Relaxed structures: amorphous SiO2/HfO2 with an oxide layer of 75% Mg and 25% In

Each slab has the added oxide between SiO2 below and HfO2 above. Learned potentials melted, quenched and relaxed it. DFT then relaxed only its middle, for up to 12 steps.

A slab (Hf24In2Mg6O105Si24), relaxed in r2SCAN:
161
Lattice="10.5 0 0 0 10.5 0 0 0 28" pbc="T T F"
O 5.556 5.339 5.096
O 2.915 6.08 5.123
O 3.831 10.454 5.136
O 4.749 7.971 5.217
O 6.627 9.704 5.239
O 1.243 9.675 5.37
O 7.293 3.114 5.648
Si 4.431 6.442 5.601
O 9.223 9.119 5.638
Si 5.069 9.499 5.675
O 1.045 4.351 5.757
O 0.517 7.113 5.755
Si 2.395 0.167 5.934
O 1.891 1.73 5.988
Si 1.555 5.878 6.012
O 9.864 2.401 6.06
Si 6.113 4.17 6.094
Si 0.204 8.68 6.147
Si 7.862 9.688 6.316
Si 0.844 2.901 6.493
Si 8.362 2.306 6.626
O 4.822 3.277 6.567
O 8.015 0.734 6.805
O 4.457 6.346 7.216
O 5.171 9.845 7.274
O 6.718 4.893 7.433
O 2.683 10.059 7.42
O 7.599 8.615 7.531
O 1.917 5.953 7.594
O 0.293 8.938 7.754
Si 4.509 2.993 8.146
O 8.348 3.036 8.096
O 0.941 3.118 8.107
O 3.85 1.557 8.345
Si 3.371 5.82 8.278
Si 4.021 10.445 8.256
Si 7.117 3.914 8.677
O 3.652 4.265 8.696
O 5.895 2.896 8.958
Si 7.527 8.352 9.113
Si 0.035 8.807 9.331
Si 0.533 3.795 9.532
O 10.004 5.12 9.543
O 6.855 6.941 9.497
O 3.557 6.732 9.627
O 9.017 8.394 9.705
O 4.041 9.801 9.719
O 0.918 7.537 9.848
O 6.642 9.48 9.858
O 0.257 10.293 9.95
O 7.471 4.523 10.109
O 1.651 4.767 10.314
O 0.1 2.503 10.395
Si 0.566 6.046 10.469
Si 6.89 5.881 10.734
Si 5.278 9.554 10.726
Si 10.276 1.01 10.945
Si 4.143 6.706 11.138
O 5.339 5.606 11.197
O 8.723 0.949 11.358
O 4.997 8.122 11.504
O 5.51 0.234 11.762
O 0.251 6.395 11.995
O 7.676 6.404 12.017
O 0.685 0.789 12.254
O 3.134 6.528 12.373
Hf 7.266 0.48 12.615
Mg 9.229 6.362 13.179
Mg 6.494 7.516 13.169
Mg 1.579 7.599 13.194
O 7.541 9.189 13.224
Si 0.851 0.341 13.777
O 1.742 9.472 13.908
Mg 3.732 5.467 14.028
O 6.65 1.618 14.115
O 5.553 6.056 14.302
O 10.35 7.505 14.36
O 9.871 0.235 14.509
O 1.866 1.402 14.503
O 0.482 4.678 14.509
O 7.814 6.988 14.775
Mg 8.729 8.79 14.873
O 4.785 10.414 15.044
O 2.608 6.828 15.143
O 3.573 3.888 15.235
Si 6.104 0.76 15.402
In 1.561 3.17 15.52
Hf 0.654 6.203 15.615
Si 6.589 6.252 15.553
In 2.816 10.257 15.66
O 7.463 10.45 15.838
Hf 9.389 0.61 16.509
O 7.178 5.008 16.492
O 10.288 2.545 16.558
O 5.616 1.736 16.697
O 5.747 7.12 16.663
O 9.454 9.039 16.773
O 1.039 0.299 16.871
Hf 3.572 6.781 17.031
Hf 4.286 3.293 17.086
O 1.981 5.295 17.07
O 9.948 5.625 17.147
O 3.494 8.875 17.084
O 2.522 2.554 17.466
Hf 8.866 3.876 17.475
O 8.109 1.975 17.571
O 4.598 5.162 17.679
Hf 1.09 1.532 18.542
Hf 6.426 5.783 18.523
O 2.265 7.199 18.611
Hf 6.452 1.446 18.678
Hf 0.84 5.632 18.707
O 7.562 7.402 18.652
Hf 9.046 8.81 18.659
O 7.531 10.171 18.659
Mg 6.138 8.815 18.761
O 7.695 4.297 18.929
O 5.134 3.054 18.956
O 10.488 3.676 19.011
Hf 3.075 9.052 19.032
O 10.085 0.164 19.076
O 4.84 7.359 19.148
O 4.975 10.428 19.136
O 2.376 0.294 19.245
O 10.215 7.197 19.236
O 1.073 1.878 20.799
O 6.323 1.878 20.797
O 1.075 5.378 20.802
O 6.324 5.38 20.799
O 1.077 8.873 20.804
O 6.325 8.876 20.8
O 3.797 1.886 20.993
O 9.046 1.877 20.992
O 3.795 5.388 20.995
O 9.047 5.381 20.995
O 3.797 8.883 20.995
O 9.049 8.877 20.995
Hf 4.912 0.134 21.281
Hf 10.163 0.128 21.282
Hf 4.912 3.637 21.281
Hf 10.162 3.629 21.282
Hf 4.914 7.135 21.284
Hf 10.166 7.129 21.287
Hf 2.326 1.884 22.383
Hf 7.574 1.877 22.382
Hf 2.326 5.385 22.387
Hf 7.577 5.378 22.384
Hf 2.329 8.882 22.388
Hf 7.578 8.877 22.384
O 1.031 0.134 22.757
O 3.473 0.136 22.806
O 6.279 0.132 22.756
O 8.722 0.128 22.806
O 1.03 3.634 22.757
O 3.473 3.636 22.808
O 6.28 3.632 22.756
O 8.722 3.626 22.805
O 1.035 7.129 22.763
O 3.478 7.136 22.814
O 6.285 7.13 22.758
O 8.727 7.13 22.812

A slab (Hf24In2Mg6O105Si24), relaxed in r2SCAN:
161
Lattice="10.5 0 0 0 10.5 0 0 0 28" pbc="T T F"
O 7.792 6.409 5.129
O 9.318 0.576 5.242
O 5.131 6.697 5.237
O 4.4 3.028 5.319
O 6.5 4.325 5.282
O 0.735 9.336 5.266
O 9.634 3.344 5.413
O 1.735 3.892 5.504
O 2.828 7.731 5.526
O 7.236 1.981 5.568
O 10.344 5.91 5.62
Si 6.416 5.857 5.704
Si 8.843 1.992 5.903
Si 5.953 2.95 5.884
O 9.013 8.357 5.882
Si 0.259 4.372 6.023
Si 9.833 9.723 5.979
Si 9.035 6.769 6.084
Si 2.049 9.017 6.124
Si 3.193 3.701 6.232
O 2.794 10.474 6.231
Si 3.943 6.858 6.339
O 3.531 5.275 6.713
O 6.294 5.914 7.333
O 3.059 2.506 7.354
O 9.304 1.963 7.472
O 5.747 2.725 7.473
Si 2.815 0.906 7.584
O 4.352 7.884 7.576
O 1.593 8.544 7.606
O 9.842 10.011 7.579
O 0.318 4.396 7.651
O 8.743 6.346 7.657
Si 10.226 0.905 8.306
O 1.346 0.961 8.275
Si 7.461 5.685 8.435
O 3.918 0.04 8.469
Si 2.814 7.792 8.48
O 2.171 6.311 8.677
O 7.516 4.09 8.752
Si 0.781 5.449 8.886
Si 6.408 2.926 8.953
O 7.254 1.733 9.688
O 10.315 6.543 9.653
O 9.744 0.943 9.849
O 7.108 6.39 9.805
O 5.152 3.193 9.898
O 3.325 8.432 9.873
O 5.869 9.452 9.889
Si 4.286 9.751 9.853
O 0.996 4.298 9.969
O 8.545 8.539 9.961
O 0.649 9.03 10.382
Si 9.979 7.935 10.474
Si 8.386 1.189 10.704
Si 7.201 9.015 10.761
O 3.734 0.062 11.202
O 2.229 2.36 11.203
In 4.23 2.144 11.296
Si 1.635 3.829 11.341
O 5.177 5.7 11.348
Si 6.696 6.272 11.381
O 7.718 10.405 11.448
O 2.679 4.949 11.838
O 6.715 7.878 11.8
In 1.592 9.991 11.89
O 8.885 2.103 11.952
O 9.791 7.476 12.057
O 7.677 5.413 12.268
O 0.322 3.766 12.362
Si 4.188 5.06 12.449
Mg 9.514 5.375 12.653
Si 10.156 2.34 12.934
O 4.603 3.498 12.851
O 0.752 1.094 13.056
O 1.246 8.615 13.385
O 4.209 6.055 13.691
Si 10.351 7.834 13.658
O 10.062 6.324 14.225
O 9.779 2.642 14.443
O 9.401 8.633 14.719
Mg 4.612 2.878 14.752
O 2.712 2.657 15.143
O 6.512 2.466 15.211
Mg 8.178 6.979 15.162
O 6.385 7.961 15.213
Hf 1.238 1.29 15.251
Hf 5.261 6.379 15.315
Mg 8.337 1.676 15.46
O 6.991 5.331 15.624
O 9.96 0.467 15.81
O 2.264 10.272 15.931
O 4.545 4.52 16.034
Hf 6.417 3.688 16.783
Hf 9.68 9.259 16.805
O 4.269 7.31 16.865
O 8.298 7.728 17.024
Mg 6.474 8.929 16.988
O 1.09 2.305 17.071
O 4.655 2.374 17.159
O 8.334 2.793 17.172
Hf 2.9 3.657 17.174
O 0.98 8.115 17.165
O 7.8 10.408 17.216
O 1.358 4.982 17.331
Hf 2.982 8.976 17.311
O 4.843 9.925 17.546
Mg 10.167 3.736 17.553
O 6.468 5.275 18.29
O 9.626 5.359 18.41
Hf 0.903 6.576 18.535
O 10.037 10.448 18.488
Hf 4.529 1.092 18.625
Hf 8.292 1.295 18.588
O 3.663 4.832 18.586
Hf 4.707 6.404 18.697
Hf 8.09 6.569 18.662
O 2.663 10.353 18.733
Hf 1.108 1.138 18.752
O 2.852 7.581 19.042
O 6.406 1.999 19.055
O 2.845 2.395 19.055
O 6.363 7.785 19.099
O 9.96 2.464 19.179
O 9.823 7.742 19.193
O 1.128 1.264 20.778
O 4.625 1.266 20.778
O 8.126 1.266 20.78
O 1.127 6.516 20.77
O 4.628 6.517 20.77
O 8.129 6.517 20.772
O 1.128 3.791 20.968
O 4.624 3.791 20.965
O 8.126 3.793 20.968
O 1.127 9.043 20.968
O 4.632 9.044 20.967
O 8.131 9.046 20.964
Hf 2.876 2.674 21.26
Hf 6.375 2.677 21.258
Hf 9.876 2.677 21.259
Hf 2.88 7.928 21.251
Hf 6.381 7.928 21.251
Hf 9.878 7.928 21.254
Hf 1.128 0.011 22.362
Hf 4.63 0.012 22.361
Hf 8.129 0.012 22.361
Hf 1.129 5.264 22.355
Hf 4.627 5.264 22.354
Hf 8.127 5.265 22.355
O 2.875 1.305 22.736
O 6.373 1.309 22.734
O 9.879 1.307 22.734
O 2.876 6.557 22.723
O 6.378 6.56 22.725
O 9.88 6.558 22.727
O 2.878 4.115 22.785
O 6.375 4.119 22.78
O 9.876 4.117 22.783
O 2.88 9.363 22.781
O 6.383 9.365 22.783
O 9.876 9.364 22.786

A slab (Hf24In2Mg6O105Si24), relaxed in r2SCAN:
161
Lattice="10.5 0 0 0 10.5 0 0 0 28" pbc="T T F"
O 3.676 7.601 5.24
O 3.082 10.198 5.374
O 2.122 2.226 5.536
O 2.661 4.949 5.53
O 5.307 5.463 5.455
O 0.123 4.007 5.732
O 5.762 9.239 5.747
Si 3.829 6.07 5.837
Si 4.127 9.036 5.919
O 0.396 0.261 5.965
O 7.866 4.524 5.989
O 7.292 7.121 5.98
O 8.358 9.813 6.044
Si 1.979 0.696 6.112
O 8.884 2.026 6.09
Si 1.704 3.715 6.093
Si 6.698 5.622 6.336
Si 9.169 3.607 6.414
Si 7.172 8.71 6.413
Si 9.377 0.523 6.542
O 3.804 6.419 7.42
O 4.008 9.13 7.535
O 2.336 0.606 7.707
O 1.901 3.538 7.696
O 6.119 5.39 7.888
O 9.402 3.874 7.999
O 7.287 8.563 8.046
O 9.405 0.626 8.169
O 8.967 6.445 8.283
Si 3.455 10.267 8.531
Si 4.685 5.792 8.611
Si 9.754 5.168 8.904
O 0.86 5.498 8.956
Si 8.414 7.812 8.957
O 4.608 0.813 9.054
Si 2.064 4.4 9.053
O 3.651 4.734 9.218
O 9.675 8.738 9.248
Si 9.591 10.326 9.525
O 5.04 6.877 9.761
O 2.71 9.524 9.778
O 5.857 9.39 10.213
O 8.275 0.236 10.34
O 0.344 0.177 10.41
O 1.747 3.682 10.441
O 9.168 4.888 10.367
O 7.59 7.473 10.362
Si 5.186 0.305 10.608
Si 5.997 7.844 10.619
O 2.477 1.318 10.836
Si 1.853 10.349 10.902
O 6.381 1.506 11.183
O 6.686 4.173 11.198
Si 2.634 2.777 11.431
O 4.224 3.132 11.351
Si 8.088 1.156 11.637
Si 8.307 4.239 11.559
O 8.702 2.653 11.667
Si 5.733 3.015 11.847
O 4.411 0.107 11.964
O 5.786 7.626 12.216
O 1.708 9.666 12.336
O 8.695 0.376 12.872
O 1.979 2.946 12.869
O 8.577 5.098 12.882
Mg 7.744 6.907 13.023
Mg 10.457 9.831 13.343
O 5.961 2.882 13.393
O 3.756 6.238 13.529
Mg 3.324 9.933 13.468
O 9.194 8.017 13.639
Si 5.008 7.255 13.713
O 0.387 1.124 14.189
Si 1.693 2.123 14.262
O 6.291 6.438 14.285
O 3.086 1.217 14.433
O 0.438 6.131 14.496
O 4.467 8.604 14.453
Mg 9.718 4.571 14.688
Mg 6.206 4.531 14.799
Si 10.191 7.555 14.819
O 6.974 0.783 14.872
In 8.847 1.498 14.851
O 0.771 8.772 14.903
In 2.451 5.921 15.035
Hf 5.24 1.629 15.086
O 1.047 3.405 15.111
O 8.042 3.577 15.121
O 4.503 3.578 15.308
O 9.581 7.462 16.346
O 2.623 7.487 16.547
O 5.08 0.179 16.559
O 9.573 2.23 16.778
O 9.677 4.784 16.833
O 9.58 10.038 16.82
O 6.073 2.429 16.867
O 2.552 4.912 16.858
O 6.187 4.99 16.913
O 6.138 8.005 16.936
O 2.478 10.048 16.902
O 2.631 2.393 17.02
Hf 4.292 8.826 16.965
Hf 0.829 8.917 17.054
Hf 0.85 3.439 17.249
Hf 7.856 3.57 17.238
Mg 7.986 8.752 17.187
Hf 4.306 3.593 17.327
Hf 6.16 6.44 18.345
Hf 2.607 0.912 18.411
Hf 6.014 0.893 18.363
Hf 9.5 0.85 18.379
Hf 9.606 6.166 18.351
Hf 2.59 6.279 18.408
O 0.799 7.36 18.411
O 8.001 7.309 18.529
O 4.277 7.393 18.507
O 0.769 2.008 18.643
O 7.81 2.077 18.6
O 4.376 2.09 18.747
O 7.694 10.081 18.721
O 0.868 4.802 18.833
O 7.924 4.82 18.84
O 4.275 4.916 18.849
O 0.782 10.028 18.827
O 4.34 9.997 18.818
O 2.569 0.708 20.49
O 6.069 0.711 20.485
O 9.56 0.71 20.487
O 2.571 5.96 20.494
O 6.074 5.962 20.496
O 9.563 5.961 20.498
O 2.574 3.431 20.683
O 6.07 3.434 20.688
O 9.569 3.434 20.686
O 2.572 8.681 20.686
O 6.075 8.68 20.689
O 9.571 8.68 20.686
Hf 0.822 4.547 20.975
Hf 4.322 4.547 20.977
Hf 7.82 4.55 20.98
Hf 0.821 9.795 20.971
Hf 4.324 9.794 20.97
Hf 7.822 9.796 20.97
Hf 2.571 1.958 22.073
Hf 6.07 1.956 22.073
Hf 9.568 1.96 22.072
Hf 2.573 7.21 22.078
Hf 6.074 7.209 22.083
Hf 9.571 7.211 22.082
O 0.814 0.663 22.443
O 4.324 0.66 22.443
O 7.817 0.663 22.444
O 0.823 5.913 22.45
O 0.822 3.103 22.495
O 4.319 3.103 22.502
O 7.82 3.105 22.502
O 4.322 5.913 22.452
O 7.819 5.913 22.46
O 0.822 8.356 22.5
O 4.323 8.355 22.5
O 7.825 8.358 22.505

A slab (Hf24In2Mg6O105Si24), relaxed in r2SCAN:
161
Lattice="10.5 0 0 0 10.5 0 0 0 28" pbc="T T F"
O 2.317 4.683 5.013
O 4.77 3.497 5.206
O 10.159 4.002 5.175
O 4.715 6.122 5.283
O 7.372 3.883 5.565
Si 3.841 4.795 5.605
O 1.594 2.268 5.786
Si 1.159 3.825 5.801
O 6.919 7.622 5.817
O 6.469 1.469 6.038
Si 6.066 3.047 6.089
Si 8.874 3.632 6.127
O 2.811 0.039 6.159
O 8.157 9.908 6.159
Si 5.41 7.195 6.293
O 8.982 2.022 6.42
O 4.389 8.449 6.361
O 9.612 7.793 6.573
Si 7.846 0.887 6.716
Si 8.081 8.376 6.701
Si 2.26 1.358 6.935
Si 3.17 9.232 7.052
O 3.602 4.779 7.204
O 1.856 8.238 7.219
O 1.033 4.197 7.388
O 8.996 4.578 7.449
O 3.384 2.216 7.747
O 5.712 3.369 7.661
Si 0.318 7.854 7.694
O 5.585 6.609 7.808
O 1.217 0.791 8.038
Si 4.162 3.597 8.146
O 7.768 0.681 8.301
Si 10.361 4.846 8.302
O 7.567 8.204 8.26
O 3.718 9.927 8.428
O 0.245 6.421 8.468
O 10.392 9.069 8.67
Si 6.752 6.924 8.936
Si 0.877 10.225 9.159
O 7.584 5.637 9.275
O 4.095 4.108 9.623
O 10.324 4.006 9.677
Si 7.199 0.713 9.839
O 5.966 10.145 9.838
Si 4.351 10.056 9.952
Mg 7.1 4.05 10.101
O 6.296 2.172 10.224
O 6.023 7.349 10.332
O 1.731 10.05 10.393
O 8.422 0.58 10.81
O 3.977 0.966 10.766
O 3.955 8.744 10.832
Si 0.49 3.578 11.133
Si 3.495 4.515 11.072
O 1.913 4.389 11.209
O 3.937 6.038 11.334
Si 4.779 7.446 11.338
O 0.693 2.016 11.386
Si 5.112 1.986 11.479
O 4.305 3.386 11.93
O 7.234 4.324 12.008
Mg 2.14 0.248 12.171
Mg 9.707 0.954 12.232
O 9.921 4.2 12.189
O 0.443 10.003 12.721
O 5.796 1.478 12.755
Si 8.507 3.788 12.881
O 5.246 7.505 12.886
O 8.542 2.225 13.286
Mg 6.487 5.482 13.48
O 9.928 7.568 13.468
O 3.401 10.129 13.497
Si 0.009 9.004 13.892
Mg 7.096 1.081 14.109
O 6.255 9.796 14.084
Si 6.014 8.221 14.193
O 8.287 4.604 14.283
O 7.201 7.137 14.274
O 9.29 9.912 14.576
O 0.335 2.07 15.005
O 5.472 4.833 15.042
In 9.124 6.519 14.987
O 1.109 8.702 15.061
Hf 4.326 10.44 15.071
O 3.049 1.641 15.255
In 4.224 3.257 15.316
O 5.644 1.682 15.428
Mg 9.315 3.152 15.531
O 5.096 8.238 15.561
O 10.391 5.109 15.83
O 8.179 1.188 16.069
Si 9.023 10.3 16.136
Hf 1.347 1.607 16.473
O 8.033 9.188 16.709
Hf 6.443 5.036 16.845
O 7.791 6.552 16.817
O 2.863 10.138 16.803
O 2.512 3.54 16.887
O 7.818 3.513 16.911
O 0.003 10.415 16.912
Hf 1.3 8.639 17
O 2.273 6.734 17.071
O 5.59 10.302 17.245
Hf 6.46 1.681 17.382
O 5.204 3.493 17.437
Hf 1.067 5.006 17.352
Hf 6.333 8.371 17.403
O 0.051 2.921 17.548
O 10.266 7.562 17.572
O 5.248 6.362 17.722
Hf 8.83 6.75 18.636
Hf 3.555 6.914 18.637
Hf 3.869 10.31 18.611
Hf 3.579 3.103 18.667
Hf 8.929 3.401 18.656
O 10.179 5.132 18.807
O 4.805 8.542 18.808
O 2.368 1.516 18.909
O 4.914 1.543 18.853
O 7.709 1.778 18.981
O 7.57 5.016 19.018
O 2.294 8.618 18.977
O 2.641 5.008 19.067
O 7.488 8.199 19.077
O 3.544 3.284 20.727
O 8.794 3.281 20.73
O 3.539 6.791 20.724
O 8.791 6.78 20.729
O 3.546 10.282 20.722
O 8.797 10.275 20.73
O 1.018 3.284 20.918
O 6.271 3.283 20.924
O 1.015 6.785 20.918
O 6.266 6.782 20.921
O 1.02 10.283 20.917
O 6.271 10.282 20.923
Hf 2.136 1.533 21.207
Hf 7.386 1.531 21.216
Hf 2.132 5.036 21.209
Hf 7.383 5.034 21.214
Hf 2.135 8.534 21.206
Hf 7.384 8.532 21.214
Hf 4.799 3.281 22.311
Hf 10.051 3.281 22.311
Hf 4.796 6.784 22.309
Hf 10.049 6.782 22.31
Hf 4.799 10.281 22.308
Hf 10.054 10.279 22.31
O 0.7 1.531 22.731
O 3.507 1.535 22.679
O 5.947 1.531 22.736
O 8.76 1.534 22.685
O 0.697 5.033 22.733
O 3.504 5.038 22.68
O 5.944 5.033 22.737
O 8.757 5.034 22.684
O 0.699 8.533 22.733
O 3.506 8.539 22.68
O 5.947 8.53 22.736
O 8.757 8.531 22.687

A slab (Hf24In2Mg6O105Si24), relaxed in r2SCAN:
161
Lattice="10.5 0 0 0 10.5 0 0 0 28" pbc="T T F"
O 1.498 8.148 5.01
O 4.139 8.991 5.14
O 9.318 9.075 5.112
O 3.448 6.298 5.43
O 6.758 9.815 5.379
Si 2.994 7.885 5.613
Si 0.307 8.926 5.801
O 0.81 10.486 5.904
Si 8.231 9.89 6.038
Si 5.265 9.789 6.066
O 5.073 0.924 6.24
O 8.931 0.849 6.43
O 4.364 3.748 6.471
O 0.397 2.699 6.682
Si 3.603 5.219 6.691
Si 0.012 1.104 6.793
Si 4.455 2.186 7.077
O 2.082 4.79 7.121
O 2.825 8.132 7.221
O 10.45 8.149 7.22
O 2.952 1.601 7.276
O 5.263 8.869 7.443
O 8.076 9.159 7.471
Si 1.056 3.74 7.791
O 4.382 6.175 7.798
O 8.307 6.559 7.891
Si 9.045 8.014 8.049
Si 4.171 7.804 8.079
O 0.596 0.721 8.291
O 5.297 2.321 8.476
Si 2.056 1.378 8.609
O 6.665 4.502 8.591
O 10.365 4.466 8.598
O 1.802 2.933 9.002
Si 7.409 5.883 9.064
Si 6.039 3.324 9.529
O 3.77 8.063 9.627
O 9.241 8.172 9.628
O 6.353 6.842 9.73
O 2.772 0.545 9.78
Si 9.958 4.551 10.141
O 8.559 5.444 10.243
O 7.122 2.424 10.363
O 9.646 3.056 10.648
O 1.115 8.253 10.561
O 5.151 4.098 10.66
Si 2.686 8.111 10.84
Mg 5.033 6.113 10.903
O 0.559 5.362 11.009
Si 10.054 8.436 10.963
Si 2.972 0.49 11.392
Si 8.279 2.705 11.476
O 2.942 6.607 11.458
O 9.707 9.903 11.496
O 3.081 9.38 11.771
O 4.374 1.12 11.869
O 2.67 4.046 11.89
Si 1.86 5.381 11.99
O 1.78 1.276 12.132
O 9.612 7.432 12.204
Mg 8.003 5.903 12.275
O 8.008 3.952 12.447
O 8.598 1.465 12.489
O 6.123 6.436 12.528
In 4.503 3.314 12.557
O 7.227 9.664 12.648
Si 8.695 10.354 12.696
In 5.519 0.044 13.328
O 6.067 2.217 13.421
Si 1.561 2.171 13.491
O 0.434 3.254 13.486
O 1.424 5.909 13.493
O 4.433 5.036 13.899
Mg 9.182 3.611 14.011
Si 5.373 6.369 13.973
O 3.004 2.776 14.14
Hf 10.346 7.177 14.064
O 9.424 9.889 14.096
O 9.138 5.576 14.245
O 4.462 7.694 14.256
O 1.39 1.102 14.694
Mg 2.703 4.849 14.831
O 4.055 10.296 14.805
Si 6.613 2.155 14.947
O 1.307 8.37 14.861
O 6.976 0.56 15.088
O 6.475 6.272 15.147
O 7.909 3.015 15.386
Mg 0.537 10.123 15.453
O 8.996 7.657 15.58
Hf 3.173 8.471 15.581
Hf 3.173 1.421 15.821
O 5.22 2.493 15.792
Hf 8.143 9.494 15.828
Hf 8.126 5.81 16.117
O 2.943 6.268 16.223
O 2.208 10.334 16.672
O 2.114 2.931 16.869
O 9.664 4.695 16.927
O 9.655 10.102 16.886
O 6.738 9.207 17.124
O 6.745 4.392 17.243
Mg 8.498 3.1 17.533
O 3.308 8.411 17.614
O 4.189 1.217 17.78
Hf 5.491 2.782 17.809
O 10.117 2.047 17.897
O 8.204 6.546 18.099
O 7.054 1.646 18.154
Si 1.141 2.664 18.153
Hf 3.03 6.559 18.172
O 1.097 6.63 18.624
O 4.955 6.582 18.707
Hf 3.025 10.239 18.687
Hf 10.253 0.132 18.81
Hf 10.01 5.501 18.77
Hf 6.629 10.261 18.763
Hf 6.564 5.56 18.91
O 1.634 1.335 18.97
O 1.028 3.969 19.117
O 5.04 3.969 19.271
O 8.371 4.183 19.341
O 1.228 9.377 19.259
O 8.455 9.677 19.311
O 4.853 9.568 19.351
O 3.084 0.107 20.931
O 6.604 0.109 20.936
O 10.099 0.114 20.937
O 3.1 5.359 20.935
O 6.582 5.362 20.936
O 10.101 5.363 20.931
O 3.093 2.83 21.118
O 6.589 2.836 21.124
O 10.095 2.84 21.134
O 3.097 8.082 21.126
O 6.601 8.086 21.134
O 10.099 8.086 21.124
Hf 1.347 3.953 21.415
Hf 4.839 3.956 21.419
Hf 8.342 3.951 21.417
Hf 1.348 9.204 21.417
Hf 4.847 9.197 21.415
Hf 8.351 9.205 21.423
Hf 3.091 1.367 22.512
Hf 6.592 1.369 22.515
Hf 10.095 1.367 22.52
Hf 3.096 6.616 22.518
Hf 6.595 6.615 22.52
Hf 10.099 6.62 22.514
O 1.343 0.075 22.892
O 4.842 0.075 22.879
O 8.349 0.077 22.894
O 1.349 2.518 22.943
O 4.839 2.516 22.943
O 8.337 2.517 22.942
O 1.349 5.326 22.886
O 4.841 5.324 22.897
O 8.344 5.326 22.883
O 1.346 7.768 22.944
O 4.846 7.766 22.946
O 8.351 7.766 22.946

A slab (Hf24In2Mg6O105Si24), relaxed in r2SCAN:
161
Lattice="10.5 0 0 0 10.5 0 0 0 29" pbc="T T F"
O 9.98 6.447 5.493
O 8.835 9.25 5.514
O 1.002 4.284 5.839
O 8.344 1.584 5.92
Si 9.176 7.733 6.131
O 8.813 4.104 6.235
O 4.013 0.08 6.295
O 3.7 4.014 6.257
Si 10.143 5.045 6.333
O 7.734 7.048 6.324
O 5.351 8.254 6.287
Si 8.335 0.041 6.443
O 2.123 1.965 6.36
O 6.27 3.27 6.505
Si 2.203 3.553 6.665
O 1.362 9.98 6.719
Si 7.845 2.907 6.756
O 6.756 10.362 6.782
Si 2.582 0.539 6.947
O 5.545 5.747 6.875
Si 5.262 9.753 6.911
Si 6.294 7.138 7.005
Si 5.084 4.227 7.073
O 10.095 8.07 7.428
O 9.394 0.018 7.698
Si 0.196 9.522 7.784
O 10.331 5.324 7.936
O 1.98 3.914 8.253
O 7.871 2.614 8.371
O 2.798 0.661 8.546
O 4.989 9.603 8.498
O 4.756 4.007 8.643
O 6.611 7.559 8.552
Si 0.583 4.335 8.982
O 10.26 2.956 9.155
O 0.914 9.46 9.232
Si 5.967 8.759 9.481
Si 8.733 2.946 9.643
Si 2.071 10.459 9.819
O 5.652 1.816 10.031
O 6.984 9.923 10.045
Si 4.896 3.317 10.144
O 8.528 4.437 10.224
O 0.606 5.042 10.464
Si 6.817 0.919 10.691
O 8.27 1.782 10.693
O 3.443 3.252 10.729
O 3.043 9.511 10.679
O 1.45 1.072 10.798
O 5.184 8.12 10.769
O 5.903 4.142 11.173
Si 9.636 4.986 11.293
Si 3.915 8.611 11.671
O 9.109 6.395 11.853
Mg 2.554 4.351 11.955
O 6.754 0.755 12.3
Si 1.275 1.287 12.394
O 9.729 3.83 12.415
O 3.053 7.427 12.369
O 10.254 0.778 12.774
Si 5.882 4.532 12.777
O 1.687 2.759 12.917
O 6.636 6.033 12.943
O 4.516 9.539 12.897
In 8.364 2.101 13.083
O 1.373 5.558 13.093
O 2.146 0.15 13.179
O 4.32 4.439 13.246
Si 8.181 6.556 13.219
Si 1.953 7.018 13.538
O 8.249 8.199 13.525
O 6.851 3.547 13.685
O 0.781 8.108 13.677
In 6.676 9.726 13.718
Hf 9.969 9.61 13.997
Si 3.544 10.425 13.995
Mg 3.408 2.967 14.213
O 4.286 1.278 14.332
Hf 0.162 4.309 14.339
O 8.87 5.618 14.344
O 8.309 0.328 14.454
O 9.368 2.845 14.787
O 2.673 6.712 14.97
O 3.219 9.467 15.233
O 1.909 3.611 15.326
Mg 7.829 4.077 15.508
O 5.939 9.197 15.457
O 0.067 10.197 15.709
Mg 9.218 1.345 16.073
O 10.358 4.902 16.285
Si 3.263 6.461 16.433
O 4.784 5.897 16.469
Mg 1.725 9.704 16.607
O 7.572 2.526 16.919
Hf 4.766 9.512 16.889
O 7.605 5.421 17.132
O 3.271 0.407 17.224
Hf 1.417 3.786 17.217
O 3.352 7.929 17.224
O 0.065 2.099 17.379
O 2.383 5.593 17.463
O 10.095 7.622 17.513
Hf 9.399 5.84 17.892
O 6.132 8.042 18.026
O 6.146 0.245 18.055
Hf 5.903 5.959 18.064
O 2.715 2.829 18.396
Hf 6.551 2.207 18.533
O 5.612 4.044 18.701
O 1.503 9.422 18.75
O 10.455 4.334 18.843
Hf 2.949 0.793 19.076
Hf 10.042 2.447 19.239
Hf 2.938 7.864 19.282
Hf 10.119 8.449 19.287
O 4.224 9.498 19.335
O 8.461 9.576 19.395
Hf 6.535 9.297 19.452
O 8.618 6.752 19.599
O 8.172 1.853 19.665
Mg 3.915 3.648 19.655
O 4.542 6.562 19.657
O 1.116 1.379 19.839
O 4.684 1.698 19.766
O 1.191 7.027 19.815
O 2.982 2.873 21.387
O 6.486 2.878 21.389
O 9.983 2.875 21.383
O 2.997 8.127 21.394
O 6.492 8.129 21.399
O 9.988 8.124 21.396
O 9.988 0.35 21.578
O 2.988 0.351 21.584
O 6.488 0.354 21.59
O 2.988 5.604 21.581
O 6.488 5.604 21.589
O 9.988 5.603 21.582
Hf 1.237 1.468 21.868
Hf 4.737 1.469 21.875
Hf 8.239 1.469 21.871
Hf 1.239 6.72 21.876
Hf 4.74 6.721 21.881
Hf 8.24 6.723 21.881
Hf 2.984 4.133 22.968
Hf 6.486 4.134 22.973
Hf 9.986 4.133 22.966
Hf 2.989 9.385 22.976
Hf 6.49 9.387 22.98
Hf 9.99 9.387 22.974
O 1.235 2.844 23.337
O 4.735 2.844 23.342
O 8.237 2.845 23.34
O 1.242 8.095 23.345
O 1.236 0.037 23.399
O 4.736 0.036 23.404
O 8.243 0.038 23.401
O 1.237 5.283 23.397
O 4.734 5.283 23.404
O 8.239 5.284 23.401
O 4.74 8.097 23.35
O 8.24 8.096 23.353
